Relaxed structures from a DFT study of Zr on Ge's site at the intrinsic stacking fault on (111) in Ge (Fd-3m)

They can include metastable forms, forms that only their symmetry keeps from distorting, and reference structures, such as a clean host or a free molecule. Many lattices were held, and may come from another functional. Learned potentials proposed many of the starting structures, and made any amorphous part.

A periodic cell with the fault and a point defect at one site (191 Ge and 1 Zr atoms), relaxed in r2SCAN:
192
Lattice="12.0491 -6.9566 0 0 13.9131 0 0 0 26.2725" pbc="T T T"
Ge 6.016 -3.474 2.421
Ge 10.043 -3.48 2.431
Ge 0.003 -0.002 2.437
Ge 4.019 -0.001 2.431
Ge 8.035 -0.002 2.435
Ge 2.011 3.476 2.431
Ge 6.039 3.483 2.42
Ge 10.044 3.476 2.431
Ge 0.003 6.942 2.42
Ge 4.019 6.955 2.435
Ge 8.035 6.956 2.431
Ge 2.01 10.433 2.431
Ge 8.023 -4.631 3.228
Ge 4.034 2.326 3.227
Ge 0.003 9.258 3.227
Ge 2.012 -1.161 3.255
Ge 6.026 -1.159 3.252
Ge 10.043 -1.163 3.252
Ge 0.003 2.318 3.255
Ge 8.038 2.318 3.252
Ge 2.012 5.793 3.252
Ge 6.029 5.798 3.252
Ge 10.043 5.795 3.255
Ge 4.017 9.275 3.252
Ge 8.012 -4.626 5.678
Ge 2.012 -1.162 5.714
Ge 6.025 -1.159 5.712
Ge 10.043 -1.163 5.712
Ge 0.003 2.319 5.714
Ge 4.043 2.331 5.676
Ge 8.037 2.318 5.713
Ge 2.012 5.793 5.713
Ge 6.028 5.797 5.713
Ge 10.042 5.794 5.714
Ge 0.003 9.246 5.677
Ge 4.017 9.274 5.712
Ge 10.012 -5.78 6.493
Ge 4.02 -2.321 6.534
Ge 8.033 -2.318 6.53
Ge 2.044 1.177 6.491
Ge 6.031 1.16 6.53
Ge 10.044 1.155 6.53
Ge 0.003 4.637 6.535
Ge 4.022 4.638 6.53
Ge 8.035 4.636 6.535
Ge 2.012 8.111 6.53
Ge 6.025 8.116 6.53
Ge 0.003 11.556 6.492
Ge 9.919 -5.727 8.935
Ge 2.138 1.233 8.933
Ge 0 11.448 8.934
Ge 4.015 -2.319 8.993
Ge 8.012 -2.298 8.989
Ge 10.038 1.128 8.99
Ge 6.056 1.167 8.99
Ge 0.001 4.633 8.994
Ge 8.036 4.637 8.994
Ge 4.042 4.658 8.99
Ge 2.019 8.084 8.989
Ge 5.999 8.125 8.99
Ge 6.022 -3.476 9.818
Ge 10.013 -3.444 9.815
Zr 0.005 0 9.847
Ge 4.064 0.007 9.814
Ge 8.036 -0.001 9.821
Ge 10.026 3.435 9.815
Ge 2.04 3.514 9.815
Ge 6.03 3.479 9.819
Ge 0.003 6.95 9.818
Ge 4.02 6.956 9.821
Ge 7.991 6.962 9.815
Ge 2.026 10.39 9.814
Ge 6.026 -3.479 12.294
Ge 10.038 -3.48 12.295
Ge 4.021 0.004 12.294
Ge 8.035 -0.001 12.294
Ge 2.016 3.476 12.295
Ge 6.028 3.478 12.295
Ge 10.047 3.474 12.295
Ge 0.002 6.954 12.295
Ge 4.018 6.956 12.294
Ge 8.034 6.961 12.295
Ge 2.007 10.43 12.294
Ge 0.002 -0.001 12.45
Ge 4.016 -2.32 13.116
Ge 8.033 -2.32 13.122
Ge 6.028 1.159 13.122
Ge 10.041 1.156 13.122
Ge 0.002 4.634 13.117
Ge 4.019 4.637 13.122
Ge 8.036 4.637 13.118
Ge 2.009 8.112 13.122
Ge 6.024 8.114 13.122
Ge 10.018 -5.784 13.168
Ge 2.034 1.171 13.168
Ge 0.002 11.564 13.169
Ge 10.025 -5.788 15.636
Ge 4.017 -2.319 15.596
Ge 8.033 -2.318 15.599
Ge 2.029 1.169 15.635
Ge 6.03 1.159 15.599
Ge 10.043 1.156 15.599
Ge 0.002 4.634 15.597
Ge 4.021 4.638 15.599
Ge 8.037 4.638 15.598
Ge 2.011 8.112 15.599
Ge 6.025 8.115 15.599
Ge 0.003 11.571 15.636
Ge 6.026 -3.478 16.419
Ge 10.042 -3.468 16.435
Ge 0.004 -0.001 16.416
Ge 4.031 -0.005 16.435
Ge 8.036 -0.001 16.422
Ge 2.014 3.489 16.435
Ge 6.03 3.479 16.419
Ge 10.035 3.47 16.435
Ge 0.003 6.954 16.419
Ge 4.02 6.956 16.422
Ge 8.025 6.952 16.436
Ge 2.021 10.426 16.435
Ge 6.027 -3.48 18.877
Ge 10.043 -3.473 18.888
Ge 0.001 -0.002 18.872
Ge 4.023 -0.005 18.887
Ge 8.034 -0.002 18.879
Ge 2.009 3.483 18.887
Ge 6.026 3.476 18.877
Ge 10.036 3.474 18.888
Ge 0.002 6.955 18.877
Ge 4.018 6.955 18.878
Ge 8.029 6.951 18.888
Ge 2.016 10.431 18.887
Ge 8.035 -4.639 19.696
Ge 2.009 -1.16 19.695
Ge 6.031 -1.163 19.7
Ge 10.043 -1.155 19.701
Ge 0.002 2.316 19.695
Ge 4.018 2.318 19.695
Ge 8.03 2.315 19.701
Ge 2.01 5.801 19.701
Ge 6.022 5.793 19.701
Ge 10.044 5.797 19.695
Ge 0.002 9.274 19.696
Ge 4.023 9.272 19.701
Ge 8.035 -4.639 22.155
Ge 2.008 -1.16 22.152
Ge 6.029 -1.162 22.156
Ge 10.043 -1.159 22.157
Ge 0.002 2.315 22.152
Ge 4.018 2.317 22.154
Ge 8.032 2.316 22.157
Ge 2.01 5.798 22.157
Ge 6.024 5.794 22.157
Ge 10.044 5.796 22.152
Ge 0.002 9.273 22.155
Ge 4.02 9.273 22.157
Ge 10.043 -5.799 22.973
Ge 4.017 -2.319 22.967
Ge 8.037 -2.32 22.974
Ge 2.01 1.158 22.972
Ge 6.026 1.157 22.974
Ge 10.043 1.16 22.974
Ge 0.003 4.635 22.967
Ge 4.017 4.636 22.974
Ge 8.037 4.637 22.967
Ge 2.011 8.116 22.974
Ge 6.028 8.114 22.974
Ge 0.002 11.593 22.972
Ge 10.043 -5.799 25.431
Ge 4.015 -2.318 25.422
Ge 8.035 -2.32 25.431
Ge 2.01 1.158 25.43
Ge 6.027 1.158 25.431
Ge 10.043 1.158 25.431
Ge 0.002 4.632 25.422
Ge 4.018 4.636 25.431
Ge 8.039 4.638 25.422
Ge 2.011 8.114 25.431
Ge 6.027 8.114 25.431
Ge 0.002 11.593 25.43
Ge 6.022 -3.476 26.239
Ge 10.044 -3.479 26.246
Ge 4.019 -0.002 26.247
Ge 8.035 -0.001 26.249
Ge 2.01 3.477 26.247
Ge 6.033 3.48 26.238
Ge 10.043 3.478 26.247
Ge 0.003 6.949 26.239
Ge 4.019 6.955 26.249
Ge 8.036 6.955 26.247
Ge 2.011 10.434 26.246
Ge 0.003 -0.001 26.251

A periodic cell with the fault and a point defect at one site (191 Ge and 1 Zr atoms), relaxed in r2SCAN:
192
Lattice="12.0491 -6.9566 0 0 13.9131 0 0 0 26.2725" pbc="T T T"
Ge 10.053 -3.486 0.003
Ge 0.005 0.002 -0.001
Ge 4.011 0.002 -0.001
Ge 2.008 3.472 -0.001
Ge 6.012 3.47 0.002
Ge 2.008 10.448 0.003
Ge 6.022 -3.475 2.433
Ge 8.028 -0.001 2.433
Ge 10.042 3.482 2.433
Ge 0.002 6.953 2.433
Ge 4.013 6.953 2.433
Ge 8.037 6.956 2.433
Ge 10.067 -3.494 2.474
Ge 0.011 0.006 2.466
Ge 4.004 0.007 2.466
Ge 2.008 3.464 2.466
Ge 5.999 3.463 2.473
Ge 2.008 10.464 2.474
Ge 8.031 -4.636 3.246
Ge 10.038 -1.159 3.246
Ge 8.035 2.32 3.246
Ge 6.027 5.798 3.246
Ge 0.001 9.273 3.246
Ge 4.016 9.273 3.246
Ge 6.021 -1.157 3.258
Ge 2.008 -1.131 3.346
Ge 0.025 2.304 3.345
Ge 3.992 2.305 3.345
Ge 2.008 5.792 3.258
Ge 10.045 5.799 3.258
Ge 8.029 -4.635 5.7
Ge 6.021 -1.157 5.717
Ge 10.037 -1.158 5.7
Ge 8.036 2.321 5.7
Ge 2.008 5.794 5.717
Ge 6.028 5.8 5.7
Ge 10.043 5.799 5.717
Ge 0 9.272 5.701
Ge 4.016 9.272 5.7
Ge 2.008 -1.046 5.837
Ge 0.098 2.262 5.837
Ge 3.918 2.263 5.837
Ge 10.042 -5.784 6.509
Ge 8.032 -2.318 6.52
Ge 12.039 -2.326 6.509
Ge 6.024 1.173 6.509
Ge 10.041 1.159 6.522
Ge 4.028 4.631 6.509
Ge 8.034 4.638 6.519
Ge 2.009 8.115 6.52
Ge 6.025 8.117 6.522
Ge 0.012 11.589 6.509
Ge 4.005 11.589 6.509
Ge 2.009 1.16 7.068
Ge 8.038 -2.322 8.977
Ge 11.985 -2.222 8.956
Ge 6.139 1.169 8.957
Ge 10.04 1.16 8.977
Ge 11.999 4.536 8.956
Ge 8.029 4.636 8.977
Ge 4.081 4.733 8.957
Ge 2.008 8.124 8.977
Ge 6.024 8.116 8.977
Ge 9.927 8.125 8.956
Ge 4.068 11.492 8.956
Ge 4.226 -0.12 9.693
Ge 2.008 3.721 9.693
Ge 11.839 6.836 9.692
Ge 10.043 -3.477 9.802
Ge 8.086 -0.019 9.817
Ge 12.037 0.058 9.818
Ge 9.998 3.442 9.817
Ge 6.026 3.48 9.802
Ge 7.979 6.939 9.817
Ge 4.026 7.014 9.817
Ge 2.009 10.437 9.802
Ge 6.068 10.397 9.817
Zr 2.007 1.16 10.056
Ge 4.083 -0.036 12.2
Ge 2.009 3.555 12.2
Ge 11.985 6.92 12.199
Ge 10.029 -3.47 12.273
Ge 8.04 0.001 12.287
Ge 12.047 0.005 12.287
Ge 6.038 3.487 12.274
Ge 10.039 3.475 12.287
Ge 4.02 6.963 12.287
Ge 8.028 6.958 12.287
Ge 2.009 10.422 12.273
Ge 6.028 10.432 12.287
Ge 2.008 1.16 13.022
Ge 10.037 -5.784 13.101
Ge 8.026 -2.315 13.119
Ge 12.036 -2.322 13.101
Ge 6.029 1.173 13.101
Ge 10.041 1.16 13.124
Ge 4.029 4.636 13.101
Ge 8.039 4.642 13.119
Ge 2.008 8.11 13.119
Ge 6.025 8.117 13.124
Ge 0.009 11.585 13.101
Ge 4.006 11.586 13.101
Ge 2.009 1.16 15.544
Ge 10.039 -5.795 15.579
Ge 8.035 -2.319 15.593
Ge 12.048 -2.317 15.579
Ge 6.028 1.161 15.579
Ge 10.042 1.16 15.597
Ge 4.019 4.64 15.579
Ge 8.033 4.638 15.593
Ge 2.009 8.118 15.593
Ge 6.025 8.116 15.597
Ge 0.001 11.592 15.579
Ge 4.017 11.592 15.579
Ge 6.026 -3.476 16.414
Ge 10.044 -3.478 16.412
Ge 0.001 0.001 16.389
Ge 4.019 0.001 16.389
Ge 8.034 0 16.415
Ge 2.01 3.48 16.389
Ge 6.024 3.478 16.412
Ge 10.042 3.48 16.415
Ge 0.002 6.957 16.415
Ge 4.017 6.957 16.415
Ge 8.035 6.957 16.415
Ge 2.01 10.438 16.412
Ge 6.023 -3.477 18.873
Ge 10.041 -3.479 18.87
Ge 0.006 0.003 18.858
Ge 4.011 0.003 18.858
Ge 8.031 0 18.873
Ge 2.008 3.471 18.858
Ge 6.024 3.478 18.87
Ge 10.042 3.479 18.873
Ge 0 6.954 18.873
Ge 4.016 6.954 18.873
Ge 8.035 6.957 18.873
Ge 2.008 10.435 18.87
Ge 8.034 -4.637 19.693
Ge 2.009 -1.158 19.687
Ge 6.021 -1.157 19.689
Ge 10.041 -1.16 19.693
Ge 0.002 2.318 19.687
Ge 4.016 2.318 19.687
Ge 8.033 2.32 19.693
Ge 2.009 5.792 19.689
Ge 6.026 5.796 19.693
Ge 10.046 5.8 19.69
Ge 0.002 9.275 19.693
Ge 4.016 9.275 19.692
Ge 2.008 -1.157 22.15
Ge 0.003 2.316 22.15
Ge 4.013 2.317 22.15
Ge 8.035 -4.639 22.154
Ge 6.023 -1.16 22.156
Ge 10.043 -1.162 22.154
Ge 8.031 2.317 22.154
Ge 2.008 5.795 22.156
Ge 6.023 5.795 22.154
Ge 10.042 5.797 22.156
Ge 0 9.277 22.154
Ge 4.016 9.277 22.154
Ge 10.045 -5.797 22.976
Ge 4.014 -2.316 22.976
Ge 8.036 -2.321 22.977
Ge 2.009 1.159 22.976
Ge 6.021 1.16 22.976
Ge 10.041 1.159 22.972
Ge 0.002 4.633 22.976
Ge 4.015 4.634 22.976
Ge 8.03 4.635 22.978
Ge 2.009 8.119 22.977
Ge 6.025 8.116 22.971
Ge 0.003 11.597 22.976
Ge 10.047 -5.799 25.44
Ge 4.014 -2.313 25.439
Ge 8.041 -2.325 25.442
Ge 2.008 1.159 25.439
Ge 6.017 1.157 25.439
Ge 10.04 1.159 25.431
Ge 0.004 4.632 25.439
Ge 4.011 4.632 25.439
Ge 8.023 4.632 25.442
Ge 2.008 8.125 25.442
Ge 6.024 8.115 25.431
Ge 0.001 11.6 25.44
Ge 6.024 -3.477 26.248
Ge 8.031 -0.001 26.248
Ge 10.041 3.479 26.248
Ge 0.001 6.955 26.248
Ge 4.015 6.955 26.248
Ge 8.034 6.956 26.248

A periodic cell with the fault and a point defect at one site (191 Ge and 1 Zr atoms), relaxed in r2SCAN:
192
Lattice="12.0491 -6.9566 0 0 13.9131 0 0 0 26.2725" pbc="T T T"
Ge 9.99 -3.475 2.401
Ge 3.997 -0.02 2.432
Ge 8.01 -0.009 2.439
Ge 12.027 -0.014 2.437
Ge 1.981 3.471 2.432
Ge 5.995 3.461 2.448
Ge 10.016 3.464 2.444
Ge 3.997 6.941 2.439
Ge 8.008 6.942 2.444
Ge 12.022 6.941 2.429
Ge 1.986 10.39 2.401
Ge 6.001 10.422 2.437
Ge 11.995 -4.63 3.189
Ge 1.988 12.702 3.189
Ge 6.006 -1.172 3.259
Ge 10.017 -1.169 3.256
Ge 3.979 2.297 3.263
Ge 8.005 2.306 3.267
Ge 12.026 2.302 3.257
Ge 1.988 5.787 3.259
Ge 5.999 5.779 3.267
Ge 10.018 5.784 3.262
Ge 3.996 9.259 3.256
Ge 8.007 9.264 3.256
Ge 11.944 -4.616 5.625
Ge 1.974 12.652 5.626
Ge 6.003 -1.175 5.72
Ge 10.014 -1.171 5.719
Ge 3.93 2.269 5.733
Ge 7.994 2.31 5.729
Ge 12.018 2.297 5.718
Ge 1.984 5.786 5.719
Ge 5.997 5.768 5.729
Ge 10.028 5.79 5.721
Ge 3.993 9.258 5.719
Ge 7.999 9.259 5.718
Ge 1.797 1.038 6.37
Ge 8.011 -2.333 6.54
Ge 12.028 -2.326 6.535
Ge 10.008 1.15 6.539
Ge 8.018 4.629 6.542
Ge 12.027 4.609 6.545
Ge 1.985 8.105 6.54
Ge 6 8.093 6.539
Ge 10.005 8.111 6.545
Ge 4 11.579 6.536
Ge 5.979 1.14 6.556
Ge 3.977 4.608 6.556
Zr 2.764 1.596 8.692
Ge 10.19 -5.81 9
Ge 8.033 -2.313 8.998
Ge 11.973 -2.226 8.996
Ge 5.991 1.122 9.032
Ge 10.038 1.237 8.995
Ge 3.968 4.627 9.032
Ge 8.037 4.64 8.998
Ge 2.013 8.114 8.998
Ge 6.091 8.075 8.995
Ge 4.058 11.482 8.997
Ge 0.063 11.729 9
Ge 0.394 0.228 9.65
Ge 10.035 -3.481 9.814
Ge 8.05 0.018 9.827
Ge 12.021 0.065 9.825
Ge 6.012 3.471 9.831
Ge 10.087 3.562 9.807
Ge 4.041 6.962 9.827
Ge 8.129 6.954 9.807
Ge 2.003 10.431 9.814
Ge 6.067 10.378 9.825
Ge 4.065 -0.217 9.987
Ge 1.845 3.628 9.987
Ge 0.071 0.041 12.16
Ge 6.042 -3.472 12.301
Ge 10.052 -3.473 12.293
Ge 8.061 0.013 12.304
Ge 6.032 3.483 12.31
Ge 10.068 3.509 12.284
Ge 0.014 6.969 12.301
Ge 4.042 6.975 12.304
Ge 8.073 6.965 12.284
Ge 2.018 10.442 12.293
Ge 4.071 -0.023 12.411
Ge 2.016 3.537 12.411
Ge 10.102 -5.803 13.084
Ge 8.048 -2.311 13.124
Ge 2.029 1.172 13.132
Ge 10.065 1.187 13.117
Ge 8.049 4.647 13.115
Ge 2.023 8.126 13.124
Ge 6.061 8.123 13.117
Ge 0.026 11.65 13.084
Ge 12.028 -2.293 13.168
Ge 6.069 1.171 13.16
Ge 4.049 4.67 13.16
Ge 4.029 11.563 13.168
Ge 10.07 -5.795 15.572
Ge 8.044 -2.311 15.602
Ge 12.044 -2.302 15.633
Ge 2.023 1.169 15.604
Ge 6.046 1.168 15.628
Ge 10.055 1.176 15.595
Ge 8.046 4.645 15.593
Ge 4.035 4.652 15.628
Ge 2.021 8.122 15.602
Ge 6.046 8.12 15.595
Ge 0.017 11.618 15.572
Ge 4.029 11.582 15.633
Ge 6.045 -3.479 16.432
Ge 10.044 -3.482 16.425
Ge 0.017 0.01 16.425
Ge 4.029 0.003 16.426
Ge 8.056 0.007 16.43
Ge 2.017 3.488 16.425
Ge 6.043 3.489 16.437
Ge 10.061 3.496 16.409
Ge 0.009 6.975 16.432
Ge 4.034 6.973 16.43
Ge 8.058 6.965 16.409
Ge 2.006 10.44 16.425
Ge 6.032 -3.479 18.885
Ge 10.04 -3.483 18.881
Ge 0.003 0.002 18.88
Ge 4.02 0.001 18.88
Ge 8.042 0.001 18.884
Ge 2.011 3.481 18.88
Ge 6.031 3.482 18.888
Ge 10.048 3.484 18.869
Ge 0.003 6.964 18.885
Ge 4.022 6.964 18.884
Ge 8.041 6.959 18.869
Ge 2.004 10.437 18.881
Ge 2.01 -1.157 19.698
Ge 6.029 -1.156 19.693
Ge 10.047 -1.162 19.698
Ge 0.003 2.32 19.698
Ge 4.019 2.321 19.697
Ge 8.042 2.323 19.695
Ge 12.047 2.323 19.703
Ge 2.013 5.799 19.693
Ge 6.032 5.804 19.695
Ge 10.044 5.799 19.696
Ge 4.018 9.282 19.698
Ge 8.036 9.272 19.703
Ge 6.016 -1.16 22.149
Ge 2.004 5.791 22.149
Ge 12.042 -4.642 22.156
Ge 10.036 -1.164 22.156
Ge 4.011 2.316 22.155
Ge 8.031 2.317 22.154
Ge 12.041 2.315 22.159
Ge 6.022 5.796 22.154
Ge 10.033 5.792 22.155
Ge 4.01 9.274 22.156
Ge 8.025 9.27 22.159
Ge 2.001 12.75 22.157
Ge 8.022 -2.32 22.964
Ge 12.045 -2.323 22.973
Ge 2.002 1.156 22.974
Ge 6.02 1.158 22.97
Ge 10.034 1.154 22.976
Ge 4.013 4.635 22.97
Ge 8.025 4.634 22.978
Ge 12.04 4.634 22.974
Ge 2.002 8.107 22.964
Ge 6.017 8.113 22.976
Ge 10.033 8.11 22.974
Ge 4.01 11.593 22.973
Ge 8.008 -2.32 25.418
Ge 12.035 -2.328 25.431
Ge 1.993 1.151 25.432
Ge 6.012 1.153 25.428
Ge 10.027 1.151 25.435
Ge 4.005 4.63 25.428
Ge 8.016 4.628 25.438
Ge 12.031 4.626 25.431
Ge 1.994 8.095 25.418
Ge 6.01 8.108 25.435
Ge 10.022 8.106 25.431
Ge 4.001 11.586 25.431
Ge 10.012 -3.479 26.225
Ge 4.005 -0.005 26.246
Ge 1.998 3.471 26.246
Ge 12.031 6.946 26.246
Ge 1.993 10.41 26.225
Ge 8.017 -0.007 26.251
Ge 12.035 -0.011 26.25
Ge 6.005 3.467 26.257
Ge 10.024 3.468 26.256
Ge 4.002 6.946 26.251
Ge 8.015 6.947 26.256
Ge 6.008 10.428 26.251

A periodic cell with the fault and a point defect at one site (191 Ge and 1 Zr atoms), relaxed in r2SCAN:
192
Lattice="12.0491 -6.9566 0 0 13.9131 0 0 0 26.2725" pbc="T T T"
Ge 12.045 -6.955 2.438
Ge 6.02 -3.476 2.437
Ge 10.026 -3.47 2.421
Ge 4.015 0.001 2.437
Ge 8.028 0.003 2.437
Ge 12.046 0 2.437
Ge 2.005 3.481 2.438
Ge 6.033 3.486 2.421
Ge 10.041 3.481 2.437
Ge 4.014 6.956 2.437
Ge 8.032 6.959 2.437
Ge 2.006 10.424 2.42
Ge 12.031 -4.627 3.235
Ge 4.029 2.33 3.234
Ge 2.006 12.738 3.234
Ge 8.029 -4.634 3.254
Ge 6.022 -1.157 3.259
Ge 10.036 -1.157 3.254
Ge 8.033 2.323 3.254
Ge 2.006 5.8 3.26
Ge 6.025 5.799 3.253
Ge 10.038 5.799 3.259
Ge -0.001 9.275 3.253
Ge 4.013 9.275 3.253
Ge 8.03 -4.636 5.714
Ge 12.033 -4.629 5.687
Ge 6.025 -1.16 5.719
Ge 10.038 -1.159 5.714
Ge 4.025 2.326 5.686
Ge 8.028 2.32 5.714
Ge 12.047 2.321 5.713
Ge 2.006 5.802 5.72
Ge 6.021 5.796 5.713
Ge 10.036 5.797 5.719
Ge 4.013 9.278 5.714
Ge 2.006 12.742 5.687
Ge 2.005 1.162 6.442
Ge 4.016 -2.318 6.535
Ge 8.034 -2.319 6.539
Ge 12.047 -2.315 6.536
Ge 6.023 1.16 6.535
Ge 10.039 1.161 6.53
Ge 4.014 4.64 6.535
Ge 8.028 4.638 6.538
Ge 12.046 4.638 6.534
Ge 2.006 8.121 6.538
Ge 6.021 8.117 6.529
Ge 10.036 8.117 6.535
Ge 8.036 -2.321 8.998
Ge 12.021 -2.262 8.998
Ge 6.083 1.157 8.997
Ge 10.039 1.161 8.986
Ge 8.026 4.637 8.996
Ge 12.013 4.589 8.995
Ge 4.04 4.692 8.996
Ge 2.006 8.124 8.997
Ge 6.022 8.117 8.986
Ge 9.979 8.113 8.996
Ge 4.05 11.544 8.996
Zr 2.008 1.159 9.091
Ge 10.042 -3.478 9.824
Ge 8.069 -0.009 9.821
Ge 12.035 0.04 9.821
Ge 6.021 3.479 9.824
Ge 10.012 3.452 9.821
Ge 7.993 6.949 9.821
Ge 4.024 6.995 9.82
Ge 2.007 10.44 9.823
Ge 6.05 10.406 9.822
Ge 4.178 -0.093 9.871
Ge 2.006 3.665 9.869
Ge 11.885 6.865 9.868
Ge 10.04 -3.476 12.301
Ge 4.056 -0.022 12.323
Ge 8.037 0 12.297
Ge 12.046 0.007 12.297
Ge 2.007 3.527 12.322
Ge 6.024 3.48 12.301
Ge 10.037 3.475 12.297
Ge 12.007 6.935 12.321
Ge 4.017 6.963 12.297
Ge 8.026 6.956 12.297
Ge 2.007 10.436 12.3
Ge 6.027 10.432 12.298
Ge 8.03 -2.318 13.126
Ge 12.033 -2.306 13.143
Ge 2.006 1.161 13.076
Ge 6.039 1.167 13.143
Ge 10.038 1.16 13.128
Ge 4.028 4.649 13.142
Ge 8.032 4.638 13.126
Ge 12.045 4.621 13.141
Ge 2.007 8.116 13.126
Ge 6.023 8.116 13.127
Ge 10.022 8.123 13.142
Ge 4.017 11.577 13.142
Ge 10.033 -5.792 15.613
Ge 8.03 -2.317 15.603
Ge 12.041 -2.313 15.614
Ge 2.007 1.161 15.567
Ge 6.03 1.164 15.614
Ge 10.04 1.16 15.603
Ge 4.021 4.643 15.613
Ge 8.033 4.639 15.603
Ge 12.048 4.631 15.613
Ge 2.008 8.116 15.603
Ge 6.024 8.117 15.602
Ge 4.016 11.588 15.614
Ge 6.027 -3.48 16.429
Ge 10.036 -3.474 16.434
Ge 0.003 0.004 16.413
Ge 4.011 0.004 16.414
Ge 8.036 0.001 16.429
Ge 2.008 3.476 16.413
Ge 6.029 3.483 16.433
Ge 10.038 3.477 16.429
Ge -0.001 6.963 16.429
Ge 4.017 6.962 16.429
Ge 8.029 6.957 16.429
Ge 2.008 10.431 16.433
Ge 6.025 -3.479 18.883
Ge 10.038 -3.477 18.887
Ge 0.001 0.002 18.871
Ge 4.012 0.002 18.872
Ge 8.033 0 18.884
Ge 12.047 0.002 18.883
Ge 2.006 3.476 18.872
Ge 6.024 3.48 18.886
Ge 10.037 3.478 18.883
Ge 4.015 6.959 18.883
Ge 8.03 6.957 18.884
Ge 2.006 10.434 18.886
Ge 8.031 -4.638 19.703
Ge 2.007 -1.157 19.696
Ge 6.021 -1.157 19.693
Ge 10.041 -1.158 19.702
Ge 0 2.319 19.696
Ge 4.014 2.319 19.696
Ge 8.031 2.319 19.702
Ge 12.047 2.32 19.702
Ge 2.007 5.795 19.693
Ge 6.023 5.799 19.701
Ge 10.043 5.8 19.692
Ge 4.016 9.277 19.701
Ge 8.03 -4.637 22.159
Ge 12.048 -4.637 22.156
Ge 2.006 -1.157 22.155
Ge 6.02 -1.157 22.151
Ge 10.039 -1.158 22.159
Ge 4.013 2.319 22.155
Ge 8.031 2.32 22.159
Ge 12.046 2.32 22.158
Ge 2.006 5.795 22.151
Ge 6.022 5.799 22.158
Ge 10.041 5.8 22.151
Ge 4.014 9.276 22.158
Ge 10.04 -5.796 22.974
Ge 4.014 -2.316 22.973
Ge 8.028 -2.316 22.971
Ge 2.007 1.161 22.976
Ge 6.022 1.161 22.973
Ge 10.039 1.161 22.977
Ge -0.001 4.638 22.974
Ge 4.014 4.639 22.973
Ge 8.034 4.642 22.97
Ge 12.047 4.64 22.973
Ge 2.006 8.114 22.97
Ge 6.023 8.118 22.977
Ge 10.038 -5.796 25.431
Ge 4.014 -2.317 25.43
Ge 8.025 -2.315 25.427
Ge 12.047 -2.318 25.431
Ge 2.005 1.161 25.435
Ge 6.022 1.161 25.431
Ge 10.038 1.161 25.435
Ge 4.013 4.639 25.431
Ge 8.035 4.642 25.426
Ge 12.046 4.639 25.431
Ge 2.006 8.111 25.426
Ge 6.022 8.117 25.435
Ge 10.034 -3.474 26.239
Ge 6.028 3.483 26.238
Ge 2.006 10.43 26.238
Ge 12.046 -6.955 26.252
Ge 6.021 -3.476 26.251
Ge 4.015 0.001 26.251
Ge 8.03 0.002 26.251
Ge 12.047 0.001 26.251
Ge 2.006 3.481 26.253
Ge 10.04 3.481 26.251
Ge 4.014 6.957 26.251
Ge 8.031 6.959 26.251
